Relaxed structures from a DFT study of the gas-phase abstraction PtCl2(CO)2 + SiCl3 → PtCl(CO)2 + SiCl4

They can include metastable forms and fragments. Learned potentials proposed many of the starting structures.

The reactants' complex (2 C, 5 Cl, 2 O, 1 Pt and 1 Si atoms, doublet), relaxed in ωB97X-D3(BJ):
11
pbc="F F F"
Pt 0.099 0.842 -0.226
C 0.954 0.295 -1.899
O 1.413 0.037 -2.891
C -0.577 1.394 1.525
O -0.996 1.766 2.499
Cl -2.126 0.186 -1.01
Cl 0.799 3.066 -0.625
Cl -0.082 -2.723 -1.054
Si 0.045 -1.384 0.464
Cl -1.383 -1.794 1.845
Cl 1.853 -1.685 1.371
